Relaxed structures from a DFT study of Ge on Rh's site at the coherent twin boundary on (111) in Rh (Fm-3m)

They can include metastable forms and reference structures, such as a clean host or a free molecule. Learned potentials proposed many of the starting structures, and made any amorphous part.

A guest at one site (GeRh191), relaxed in r2SCAN:
192
Lattice="8.0634 -4.6554 0 0 9.3109 0 0 0 35.1183" pbc="T T T"
Rh 2.688 0.001 -0.002
Rh 5.377 -0.001 -0.001
Rh 1.345 2.327 -0.002
Rh 4.031 2.327 -0.002
Rh 2.688 4.657 -0.001
Rh 8.062 4.655 -0.001
Rh 5.376 -3.104 2.19
Rh 1.344 -0.775 2.19
Rh 4.032 -0.775 2.19
Rh 6.721 -0.777 2.196
Rh 0 1.551 2.19
Rh 2.688 1.552 2.198
Rh 5.375 1.551 2.19
Rh 1.345 3.879 2.19
Rh 4.031 3.879 2.19
Rh 6.718 3.878 2.196
Rh 0 6.207 2.19
Rh 2.688 6.209 2.196
Rh 6.721 -3.876 4.389
Rh 5.372 -1.552 4.389
Rh 8.058 -1.549 4.379
Rh 1.345 0.776 4.392
Rh 4.031 0.776 4.392
Rh 6.718 0.779 4.389
Rh 2.688 3.103 4.392
Rh 5.381 3.107 4.379
Rh 1.342 5.428 4.389
Rh 4.034 5.428 4.389
Rh 0.004 7.759 4.389
Rh 2.688 7.753 4.379
Rh 6.72 -2.325 6.577
Rh 2.688 0.003 6.583
Rh 5.378 -0.002 6.573
Rh 8.062 -0.002 6.577
Rh 1.346 2.326 6.583
Rh 4.03 2.326 6.583
Rh 6.719 2.33 6.577
Rh 2.688 4.659 6.573
Rh 5.377 4.654 6.577
Rh 8.061 4.654 6.573
Rh 1.346 6.982 6.577
Rh 4.029 6.982 6.577
Rh 5.376 -3.104 8.777
Rh 1.339 -0.766 8.777
Rh 4.037 -0.766 8.777
Rh 6.723 -0.778 8.777
Rh 0.006 1.542 8.777
Rh 5.37 1.542 8.777
Ge 2.688 1.552 8.777
Rh 1.355 3.879 8.777
Rh 4.02 3.879 8.777
Rh 6.716 3.878 8.777
Rh 0 6.207 8.777
Rh 2.688 6.211 8.777
Rh 6.72 -2.325 10.977
Rh 2.688 0.003 10.971
Rh 5.378 -0.002 10.982
Rh 8.062 -0.002 10.977
Rh 1.346 2.326 10.971
Rh 4.03 2.326 10.971
Rh 6.719 2.33 10.977
Rh 2.688 4.659 10.982
Rh 5.377 4.654 10.977
Rh 8.061 4.654 10.982
Rh 1.346 6.982 10.977
Rh 4.029 6.982 10.977
Rh 6.721 -3.876 13.166
Rh 5.372 -1.552 13.166
Rh 8.058 -1.549 13.175
Rh 1.345 0.776 13.163
Rh 4.031 0.776 13.163
Rh 6.718 0.779 13.166
Rh 2.688 3.103 13.163
Rh 5.381 3.107 13.175
Rh 1.342 5.428 13.166
Rh 4.034 5.428 13.166
Rh 0.004 7.759 13.166
Rh 2.688 7.753 13.175
Rh 5.376 -3.104 15.364
Rh 1.344 -0.775 15.365
Rh 4.032 -0.775 15.365
Rh 6.721 -0.777 15.359
Rh 0 1.551 15.365
Rh 2.688 1.552 15.357
Rh 5.375 1.551 15.365
Rh 1.345 3.879 15.365
Rh 4.031 3.879 15.365
Rh 6.718 3.878 15.359
Rh 0 6.207 15.364
Rh 2.688 6.209 15.359
Rh 4.031 -2.328 17.559
Rh 6.72 -2.327 17.559
Rh 2.688 0.001 17.557
Rh 5.377 -0.001 17.555
Rh 1.345 2.327 17.557
Rh 4.031 2.327 17.557
Rh 6.719 2.328 17.559
Rh 0 4.655 17.559
Rh 2.688 4.657 17.555
Rh 5.376 4.655 17.559
Rh 8.062 4.655 17.555
Rh 1.344 6.983 17.559
Rh 6.719 -3.88 19.752
Rh 2.688 -1.552 19.753
Rh 5.376 -1.552 19.752
Rh 1.345 0.776 19.754
Rh 4.031 0.776 19.754
Rh 6.72 0.776 19.752
Rh 0 3.103 19.753
Rh 2.688 3.103 19.754
Rh 5.375 3.103 19.753
Rh 1.344 5.431 19.752
Rh 4.032 5.431 19.752
Rh 0 7.759 19.752
Rh 5.376 -3.104 21.949
Rh 1.344 -0.776 21.949
Rh 4.032 -0.776 21.949
Rh 6.719 -0.776 21.948
Rh 0 1.552 21.949
Rh 5.376 1.552 21.949
Rh 1.344 3.88 21.949
Rh 4.032 3.88 21.949
Rh 6.72 3.88 21.948
Rh 0 6.207 21.949
Rh 2.688 6.207 21.948
Rh 2.688 1.552 21.95
Rh 4.032 -2.328 24.136
Rh 6.72 -2.328 24.136
Rh -0.001 0 24.137
Rh 2.688 0 24.136
Rh 5.376 0 24.137
Rh 1.344 2.328 24.136
Rh 4.032 2.328 24.136
Rh 6.719 2.328 24.136
Rh 0 4.655 24.136
Rh 2.688 4.656 24.137
Rh 5.376 4.655 24.136
Rh 1.344 6.983 24.136
Rh 6.719 -3.879 26.336
Rh 2.688 -1.552 26.336
Rh 5.375 -1.552 26.336
Rh 1.344 0.776 26.336
Rh 4.031 0.776 26.336
Rh 6.72 0.776 26.336
Rh 0 3.104 26.336
Rh 2.688 3.103 26.336
Rh 5.376 3.104 26.336
Rh 1.344 5.431 26.336
Rh 4.032 5.431 26.336
Rh 0 7.759 26.336
Rh 4.032 -2.328 28.537
Rh 6.72 -2.328 28.537
Rh -0.001 0 28.536
Rh 2.688 0 28.537
Rh 5.376 0 28.536
Rh 1.344 2.328 28.537
Rh 4.032 2.328 28.537
Rh 6.719 2.328 28.537
Rh 0 4.655 28.537
Rh 2.688 4.656 28.536
Rh 5.376 4.655 28.537
Rh 1.344 6.983 28.537
Rh 5.376 -3.104 30.724
Rh 1.344 -0.776 30.724
Rh 4.032 -0.776 30.724
Rh 6.719 -0.776 30.725
Rh 0 1.552 30.724
Rh 2.688 1.552 30.723
Rh 5.376 1.552 30.724
Rh 1.344 3.88 30.724
Rh 4.032 3.88 30.724
Rh 6.72 3.88 30.725
Rh 0 6.207 30.724
Rh 2.688 6.207 30.725
Rh 6.719 -3.88 32.921
Rh 2.688 -1.552 32.92
Rh 5.376 -1.552 32.921
Rh 1.345 0.776 32.919
Rh 4.031 0.776 32.919
Rh 6.72 0.776 32.921
Rh 0 3.103 32.92
Rh 2.688 3.103 32.919
Rh 5.375 3.103 32.92
Rh 1.344 5.431 32.921
Rh 4.032 5.431 32.921
Rh 0 7.759 32.921
Rh 4.031 -2.328 35.114
Rh 6.72 -2.327 35.114
Rh 6.719 2.328 35.114
Rh 0 4.655 35.114
Rh 5.376 4.655 35.114
Rh 1.344 6.983 35.114

A guest at one site (GeRh191), relaxed in r2SCAN:
192
Lattice="8.0634 -4.6554 0 0 9.3109 0 0 0 35.1183" pbc="T T T"
Rh 4.034 -2.329 0.002
Rh 0 0 -0.001
Rh 4.029 2.326 0.002
Rh 0 4.658 0.002
Rh 5.371 -3.101 2.184
Rh 1.342 -0.775 2.191
Rh 4.028 -0.772 2.194
Rh 6.718 -0.781 2.194
Rh 0 1.55 2.191
Rh 2.692 1.554 2.184
Rh 5.381 1.553 2.194
Rh 1.346 3.875 2.194
Rh 4.035 3.883 2.194
Rh 6.721 3.881 2.191
Rh 0 6.202 2.184
Rh 2.683 6.208 2.194
Rh 6.721 -3.88 4.387
Rh 2.689 -1.553 4.389
Rh 5.372 -1.552 4.391
Rh 1.343 0.775 4.387
Rh 4.033 0.779 4.391
Rh 6.722 0.773 4.391
Rh 0 3.106 4.389
Rh 2.692 3.103 4.391
Rh 5.374 3.103 4.389
Rh 1.342 5.428 4.391
Rh 4.03 5.435 4.391
Rh 0 7.76 4.387
Rh 4.032 -2.328 6.579
Rh 6.725 -2.338 6.577
Ge 0 0 6.586
Rh 2.677 0 6.577
Rh 5.376 0 6.579
Rh 1.338 2.318 6.577
Rh 4.031 2.327 6.579
Rh 6.725 2.337 6.577
Rh 0 4.656 6.579
Rh 2.688 4.655 6.579
Rh 5.387 4.656 6.577
Rh 1.338 6.993 6.577
Rh 5.372 -3.101 8.78
Rh 1.344 -0.776 8.773
Rh 4.031 -0.778 8.778
Rh 6.722 -0.775 8.778
Rh 0 1.552 8.773
Rh 2.692 1.554 8.78
Rh 5.374 1.554 8.778
Rh 1.341 3.88 8.778
Rh 4.033 3.877 8.778
Rh 6.719 3.879 8.773
Rh 0 6.203 8.78
Rh 2.689 6.209 8.778
Rh 4.031 -2.327 10.982
Rh 6.718 -2.329 10.98
Rh 0 0 10.97
Rh 2.688 0.002 10.98
Rh 5.376 0 10.978
Rh 1.345 2.327 10.98
Rh 4.033 2.328 10.982
Rh 6.721 2.327 10.98
Rh 0 4.654 10.982
Rh 2.688 4.655 10.978
Rh 5.376 4.657 10.98
Rh 1.342 6.982 10.98
Rh 6.72 -3.88 13.165
Rh 2.688 -1.552 13.167
Rh 5.376 -1.552 13.165
Rh 1.343 0.775 13.165
Rh 4.032 0.775 13.165
Rh 6.719 0.776 13.165
Rh 0 3.103 13.167
Rh 2.687 3.104 13.165
Rh 5.376 3.104 13.167
Rh 1.344 5.432 13.165
Rh 4.032 5.431 13.165
Rh 0 7.76 13.165
Rh 5.376 -3.104 15.362
Rh 1.344 -0.776 15.363
Rh 4.032 -0.776 15.362
Rh 6.719 -0.776 15.362
Rh 0 1.551 15.363
Rh 2.688 1.552 15.362
Rh 5.375 1.552 15.362
Rh 1.344 3.88 15.362
Rh 4.031 3.879 15.362
Rh 6.72 3.88 15.363
Rh 0 6.207 15.362
Rh 2.688 6.207 15.362
Rh 4.032 -2.328 17.557
Rh 6.72 -2.328 17.558
Rh 0 0 17.558
Rh 2.688 0 17.558
Rh 5.376 0 17.556
Rh 1.344 2.328 17.558
Rh 4.032 2.328 17.557
Rh 6.72 2.328 17.558
Rh 0 4.656 17.557
Rh 2.688 4.655 17.556
Rh 5.376 4.655 17.558
Rh 1.344 6.983 17.558
Rh 6.72 -3.88 19.753
Rh 2.688 -1.552 19.753
Rh 5.376 -1.552 19.752
Rh 1.344 0.776 19.753
Rh 4.032 0.776 19.752
Rh 6.719 0.776 19.752
Rh 0 3.103 19.753
Rh 2.688 3.104 19.752
Rh 5.376 3.104 19.753
Rh 1.344 5.431 19.752
Rh 4.032 5.431 19.752
Rh 0 7.759 19.753
Rh 5.376 -3.104 21.949
Rh 1.344 -0.776 21.949
Rh 4.032 -0.776 21.949
Rh 6.72 -0.776 21.949
Rh 0 1.552 21.949
Rh 2.688 1.552 21.949
Rh 5.376 1.552 21.949
Rh 1.344 3.88 21.949
Rh 4.032 3.879 21.949
Rh 6.719 3.879 21.949
Rh 0 6.207 21.949
Rh 2.688 6.207 21.949
Rh 4.032 -2.328 24.136
Rh 6.719 -2.328 24.136
Rh 0 0 24.136
Rh 2.688 0 24.136
Rh 5.376 0 24.136
Rh 1.344 2.328 24.136
Rh 4.032 2.328 24.136
Rh 6.72 2.328 24.136
Rh 0 4.655 24.136
Rh 2.688 4.655 24.136
Rh 5.376 4.656 24.136
Rh 1.344 6.983 24.136
Rh 6.719 -3.879 26.336
Rh 2.688 -1.552 26.336
Rh 5.376 -1.552 26.336
Rh 1.344 0.776 26.336
Rh 4.032 0.776 26.336
Rh 6.719 0.776 26.336
Rh 0 3.104 26.336
Rh 2.688 3.104 26.336
Rh 5.376 3.104 26.336
Rh 1.344 5.432 26.336
Rh 4.032 5.431 26.336
Rh 0 7.759 26.336
Rh 4.031 -2.327 28.537
Rh 6.719 -2.327 28.536
Rh 0 0 28.536
Rh 2.688 0 28.536
Rh 5.376 0 28.537
Rh 1.344 2.328 28.536
Rh 4.032 2.328 28.537
Rh 6.719 2.327 28.536
Rh 0 4.655 28.537
Rh 2.688 4.655 28.537
Rh 5.375 4.656 28.536
Rh 1.344 6.983 28.536
Rh 5.376 -3.104 30.724
Rh 1.344 -0.776 30.722
Rh 4.031 -0.776 30.725
Rh 6.72 -0.776 30.725
Rh 0 1.551 30.722
Rh 2.687 1.552 30.724
Rh 5.376 1.552 30.725
Rh 1.344 3.879 30.725
Rh 4.032 3.879 30.725
Rh 6.72 3.88 30.722
Rh 0 6.208 30.724
Rh 2.688 6.208 30.725
Rh 6.72 -3.88 32.92
Rh 2.689 -1.553 32.922
Rh 5.375 -1.552 32.919
Rh 1.343 0.776 32.92
Rh 4.032 0.777 32.919
Rh 6.72 0.775 32.919
Rh 0 3.105 32.922
Rh 2.688 3.103 32.919
Rh 5.374 3.103 32.922
Rh 1.343 5.431 32.919
Rh 4.032 5.432 32.919
Rh 0 7.76 32.92
Rh 6.72 -2.327 35.112
Rh 2.688 -0.001 35.112
Rh 5.376 0 35.114
Rh 1.343 2.329 35.112
Rh 6.719 2.328 35.112
Rh 2.688 4.655 35.114
Rh 5.375 4.655 35.112
Rh 1.345 6.983 35.112

A guest at one site (GeRh191), relaxed in r2SCAN:
192
Lattice="8.0634 -4.6554 0 0 9.3109 0 0 0 35.1183" pbc="T T T"
Rh 5.373 0.004 -0.002
Rh 8.062 -0.005 -0.002
Rh 6.725 2.328 -0.002
Rh 2.69 4.651 -0.002
Rh 5.379 4.659 -0.002
Rh 4.027 6.984 -0.002
Rh 5.374 -3.099 2.194
Rh 1.344 -0.775 2.191
Rh 4.033 -0.776 2.192
Rh 6.715 -0.777 2.194
Rh 0.001 1.551 2.191
Rh 2.687 1.551 2.191
Rh 5.377 1.556 2.194
Rh 1.344 3.881 2.192
Rh 4.036 3.879 2.194
Rh 6.719 3.879 2.192
Rh 0.003 6.204 2.194
Rh 2.685 6.204 2.194
Rh 6.729 -3.879 4.389
Rh 5.375 -1.552 4.39
Rh 2.683 -1.544 4.389
Ge 1.344 0.776 4.384
Rh 4.023 0.776 4.389
Rh 6.72 0.776 4.39
Rh 0.004 3.096 4.389
Rh 2.683 3.096 4.389
Rh 5.376 3.104 4.39
Rh 1.344 5.431 4.39
Rh 4.032 5.431 4.39
Rh 0.005 7.767 4.389
Rh 4.036 -2.326 6.576
Rh 6.718 -2.327 6.577
Rh 0.006 0.003 6.577
Rh 2.682 0.003 6.577
Rh 5.376 -0.004 6.576
Rh 1.344 2.321 6.577
Rh 4.033 2.329 6.577
Rh 6.715 2.329 6.576
Rh 0.003 4.658 6.576
Rh 2.684 4.658 6.576
Rh 5.375 4.651 6.576
Rh 1.344 6.981 6.577
Rh 1.344 -0.776 8.78
Rh 4.032 -0.776 8.787
Rh 6.723 -0.776 8.776
Rh 5.374 1.549 8.776
Rh 0 1.552 8.78
Rh 2.688 1.552 8.78
Rh 8.062 1.555 8.776
Rh 1.344 3.88 8.787
Rh 4.028 3.879 8.776
Rh 6.719 3.879 8.787
Rh 2.689 6.21 8.776
Rh 5.378 6.204 8.776
Rh 4.033 -2.327 10.978
Rh 6.719 -2.327 10.98
Rh 0 0 10.98
Rh 2.688 0 10.98
Rh 5.376 -0.002 10.978
Rh 1.344 2.328 10.98
Rh 4.032 2.328 10.98
Rh 6.718 2.328 10.978
Rh 0.001 4.656 10.978
Rh 2.687 4.656 10.978
Rh 5.375 4.654 10.978
Rh 1.344 6.983 10.98
Rh 6.72 -3.879 13.167
Rh 2.688 -1.552 13.167
Rh 5.375 -1.552 13.166
Rh 1.344 0.776 13.166
Rh 4.032 0.776 13.167
Rh 6.72 0.776 13.163
Rh 0 3.103 13.167
Rh 2.688 3.103 13.167
Rh 5.376 3.104 13.166
Rh 1.344 5.431 13.166
Rh 4.032 5.431 13.163
Rh 0 7.759 13.167
Rh 5.376 -3.104 15.362
Rh 1.344 -0.776 15.363
Rh 4.032 -0.776 15.362
Rh 6.72 -0.776 15.362
Rh 0 1.552 15.363
Rh 2.688 1.552 15.363
Rh 5.375 1.552 15.362
Rh 1.344 3.88 15.362
Rh 4.032 3.879 15.362
Rh 6.719 3.879 15.362
Rh 0 6.208 15.362
Rh 2.688 6.208 15.362
Rh 4.032 -2.328 17.557
Rh 6.72 -2.328 17.557
Rh 0 0 17.558
Rh 2.688 0 17.558
Rh 5.376 0 17.557
Rh 1.344 2.328 17.558
Rh 4.032 2.328 17.557
Rh 6.719 2.328 17.557
Rh 0 4.656 17.557
Rh 2.688 4.656 17.557
Rh 5.376 4.655 17.557
Rh 1.344 6.983 17.557
Rh 6.72 -3.88 19.752
Rh 2.688 -1.552 19.752
Rh 5.375 -1.552 19.753
Rh 1.344 0.776 19.753
Rh 4.032 0.776 19.752
Rh 6.72 0.776 19.752
Rh 0 3.104 19.752
Rh 2.688 3.104 19.752
Rh 5.376 3.104 19.753
Rh 1.344 5.431 19.753
Rh 4.032 5.431 19.752
Rh 0 7.759 19.752
Rh 5.376 -3.104 21.949
Rh 1.344 -0.776 21.949
Rh 4.032 -0.776 21.949
Rh 6.72 -0.776 21.949
Rh 0 1.552 21.949
Rh 2.688 1.552 21.949
Rh 5.376 1.552 21.949
Rh 1.344 3.88 21.949
Rh 4.032 3.879 21.949
Rh 6.719 3.879 21.949
Rh 0 6.207 21.949
Rh 2.688 6.207 21.949
Rh 4.032 -2.328 24.136
Rh 6.719 -2.328 24.136
Rh 0 0 24.136
Rh 2.688 0 24.136
Rh 5.376 0 24.136
Rh 1.344 2.328 24.136
Rh 4.032 2.328 24.136
Rh 6.719 2.328 24.136
Rh 0 4.656 24.136
Rh 2.688 4.656 24.136
Rh 5.376 4.655 24.136
Rh 1.344 6.983 24.136
Rh 6.719 -3.879 26.336
Rh 2.688 -1.552 26.336
Rh 5.375 -1.552 26.338
Rh 1.344 0.776 26.335
Rh 4.032 0.776 26.336
Rh 6.72 0.776 26.336
Rh 0 3.104 26.336
Rh 2.688 3.104 26.336
Rh 5.376 3.104 26.338
Rh 1.344 5.431 26.338
Rh 4.032 5.431 26.336
Rh 0 7.759 26.336
Rh 4.032 -2.328 28.537
Rh 6.72 -2.328 28.536
Rh 0 0 28.535
Rh 2.687 0 28.535
Rh 5.376 0 28.537
Rh 1.344 2.327 28.535
Rh 4.031 2.328 28.536
Rh 6.719 2.328 28.537
Rh 0 4.655 28.537
Rh 2.688 4.655 28.537
Rh 5.376 4.655 28.537
Rh 1.344 6.984 28.536
Rh 5.376 -3.103 30.723
Rh 1.344 -0.775 30.723
Rh 4.033 -0.777 30.725
Rh 6.719 -0.776 30.723
Rh 0 1.552 30.723
Rh 2.687 1.552 30.723
Rh 5.376 1.552 30.723
Rh 1.344 3.881 30.725
Rh 4.032 3.879 30.723
Rh 6.718 3.879 30.725
Rh 0 6.207 30.723
Rh 2.687 6.207 30.723
Rh 6.719 -3.88 32.917
Rh 2.689 -1.552 32.917
Rh 5.377 -1.553 32.925
Rh 1.344 0.776 32.922
Rh 4.032 0.775 32.917
Rh 6.72 0.776 32.919
Rh 0 3.104 32.917
Rh 2.687 3.104 32.917
Rh 5.374 3.103 32.925
Rh 1.344 5.433 32.925
Rh 4.032 5.431 32.919
Rh -0.001 7.759 32.917
Rh 6.716 -2.325 35.107
Rh 0.002 0.001 35.113
Rh 2.686 0.001 35.113
Rh 1.344 2.326 35.113
Rh 4.036 2.33 35.107
Rh 1.344 6.979 35.107

A guest at one site (GeRh191), relaxed in r2SCAN:
192
Lattice="8.0634 -4.6554 0 0 9.3109 0 0 0 35.1183" pbc="T T T"
Rh 6.718 -2.324 -0.002
Rh 5.376 -0.001 -0.003
Rh 8.059 -0.001 -0.002
Rh 6.721 2.332 -0.002
Rh 2.688 4.656 -0.003
Rh 5.38 4.654 -0.002
Rh 8.063 4.655 -0.003
Rh 1.347 6.98 -0.002
Rh 4.029 6.98 -0.002
Rh 5.376 -3.104 2.193
Rh 1.349 -0.767 2.193
Rh 4.027 -0.767 2.193
Rh 6.719 -0.776 2.193
Rh 0.01 1.552 2.193
Ge 2.688 1.552 2.19
Rh 5.366 1.552 2.193
Rh 1.349 3.871 2.193
Rh 4.027 3.871 2.193
Rh 6.72 3.88 2.193
Rh 0 6.207 2.193
Rh 2.688 6.207 2.193
Rh 5.38 -1.551 4.389
Rh 8.062 -1.551 4.39
Rh 1.345 0.776 4.391
Rh 4.031 0.776 4.391
Rh 6.721 0.772 4.389
Rh 2.688 3.103 4.391
Rh 5.377 3.104 4.39
Rh 8.059 3.105 4.389
Rh 1.347 5.434 4.389
Rh 4.029 5.434 4.389
Rh 6.718 5.427 4.389
Rh 2.688 7.758 4.39
Rh 4.034 -2.323 6.577
Rh 6.723 -2.332 6.577
Rh 2.688 0.003 6.58
Rh 5.381 -0.003 6.586
Rh 1.346 2.326 6.58
Rh 4.029 2.326 6.58
Rh 6.716 2.324 6.577
Rh 0.005 4.655 6.577
Rh 2.688 4.661 6.586
Rh 5.37 4.655 6.577
Rh 8.058 4.652 6.586
Rh 1.342 6.988 6.577
Rh 5.376 -3.104 8.78
Rh 1.344 -0.777 8.781
Rh 4.031 -0.777 8.781
Rh 6.716 -0.774 8.773
Rh 0 1.553 8.781
Rh 2.688 1.552 8.777
Rh 5.376 1.553 8.781
Rh 1.343 3.879 8.781
Rh 4.033 3.879 8.781
Rh 6.723 3.882 8.773
Rh 0 6.207 8.78
Rh 2.688 6.203 8.773
Rh 6.719 -2.326 10.978
Rh 0 0 10.979
Rh 2.688 0 10.979
Rh 5.376 0 10.979
Rh 8.062 0 10.978
Rh 1.344 2.328 10.979
Rh 4.032 2.328 10.979
Rh 6.72 2.329 10.978
Rh 2.688 4.655 10.979
Rh 5.377 4.655 10.978
Rh 1.345 6.982 10.978
Rh 4.031 6.982 10.978
Rh 6.719 -3.88 13.166
Rh 2.688 -1.552 13.166
Rh 5.376 -1.552 13.166
Rh 1.344 0.776 13.166
Rh 4.032 0.776 13.166
Rh 6.72 0.776 13.166
Rh 0 3.104 13.166
Rh 2.688 3.104 13.166
Rh 5.376 3.104 13.166
Rh 1.344 5.431 13.166
Rh 4.032 5.431 13.166
Rh 0 7.759 13.166
Rh 5.376 -3.104 15.363
Rh 1.344 -0.776 15.362
Rh 4.032 -0.776 15.362
Rh 6.719 -0.776 15.361
Rh 0 1.552 15.362
Rh 2.688 1.552 15.362
Rh 5.376 1.552 15.362
Rh 1.344 3.879 15.362
Rh 4.032 3.879 15.362
Rh 6.72 3.88 15.361
Rh 0 6.207 15.363
Rh 2.688 6.207 15.361
Rh 4.032 -2.328 17.557
Rh 6.72 -2.328 17.557
Rh 0 0 17.557
Rh 2.688 0 17.557
Rh 5.376 0 17.557
Rh 1.344 2.328 17.557
Rh 4.032 2.328 17.557
Rh 6.719 2.328 17.557
Rh 0 4.655 17.557
Rh 2.688 4.656 17.557
Rh 5.376 4.655 17.557
Rh 1.344 6.983 17.557
Rh 6.72 -3.88 19.753
Rh 2.688 -1.552 19.753
Rh 5.376 -1.552 19.753
Rh 1.344 0.776 19.752
Rh 4.032 0.776 19.752
Rh 6.719 0.776 19.753
Rh 0 3.104 19.753
Rh 2.688 3.104 19.752
Rh 5.375 3.104 19.753
Rh 1.344 5.431 19.753
Rh 4.032 5.431 19.753
Rh 0 7.759 19.753
Rh 5.376 -3.104 21.949
Rh 1.344 -0.776 21.949
Rh 4.032 -0.776 21.949
Rh 6.719 -0.776 21.949
Rh 0 1.552 21.949
Rh 2.688 1.552 21.948
Rh 5.376 1.552 21.949
Rh 1.344 3.88 21.949
Rh 4.032 3.88 21.949
Rh 6.72 3.88 21.949
Rh 0 6.207 21.949
Rh 2.688 6.207 21.949
Rh 4.032 -2.327 24.136
Rh 6.72 -2.328 24.136
Rh 0 0 24.136
Rh 2.688 0 24.135
Rh 5.376 0 24.136
Rh 1.344 2.328 24.135
Rh 4.032 2.328 24.135
Rh 6.719 2.328 24.136
Rh 0 4.655 24.136
Rh 2.688 4.655 24.136
Rh 5.375 4.655 24.136
Rh 1.344 6.983 24.136
Rh 6.72 -3.879 26.336
Rh 2.688 -1.551 26.336
Rh 5.375 -1.552 26.336
Rh 1.344 0.776 26.334
Rh 4.031 0.776 26.334
Rh 6.72 0.776 26.336
Rh 0 3.103 26.336
Rh 2.688 3.103 26.334
Rh 5.375 3.103 26.336
Rh 1.344 5.431 26.336
Rh 4.032 5.431 26.336
Rh 0 7.759 26.336
Rh 4.031 -2.328 28.535
Rh 6.72 -2.327 28.535
Rh 2.688 0.001 28.536
Rh 5.377 -0.001 28.537
Rh 1.345 2.327 28.536
Rh 4.031 2.327 28.536
Rh 6.72 2.328 28.535
Rh 0 4.655 28.535
Rh 2.688 4.657 28.537
Rh 5.376 4.655 28.535
Rh 8.062 4.654 28.537
Rh 1.344 6.983 28.535
Rh 5.376 -3.104 30.722
Rh 1.343 -0.776 30.72
Rh 4.033 -0.776 30.72
Rh 6.722 -0.777 30.728
Rh -0.001 1.551 30.72
Rh 2.688 1.552 30.725
Rh 5.376 1.551 30.72
Rh 1.344 3.88 30.72
Rh 4.031 3.88 30.72
Rh 6.717 3.878 30.728
Rh 0 6.207 30.722
Rh 2.688 6.21 30.728
Rh 6.723 -3.875 32.92
Rh 5.37 -1.551 32.92
Rh 8.059 -1.549 32.911
Rh 1.346 0.777 32.918
Rh 4.03 0.777 32.918
Rh 6.716 0.78 32.92
Rh 2.688 3.102 32.918
Rh 5.38 3.106 32.911
Rh 1.342 5.426 32.92
Rh 4.034 5.426 32.92
Rh 0.005 7.76 32.92
Rh 2.688 7.754 32.911
Rh 2.688 0.002 35.113
Rh 1.345 2.327 35.113
Rh 4.03 2.327 35.113
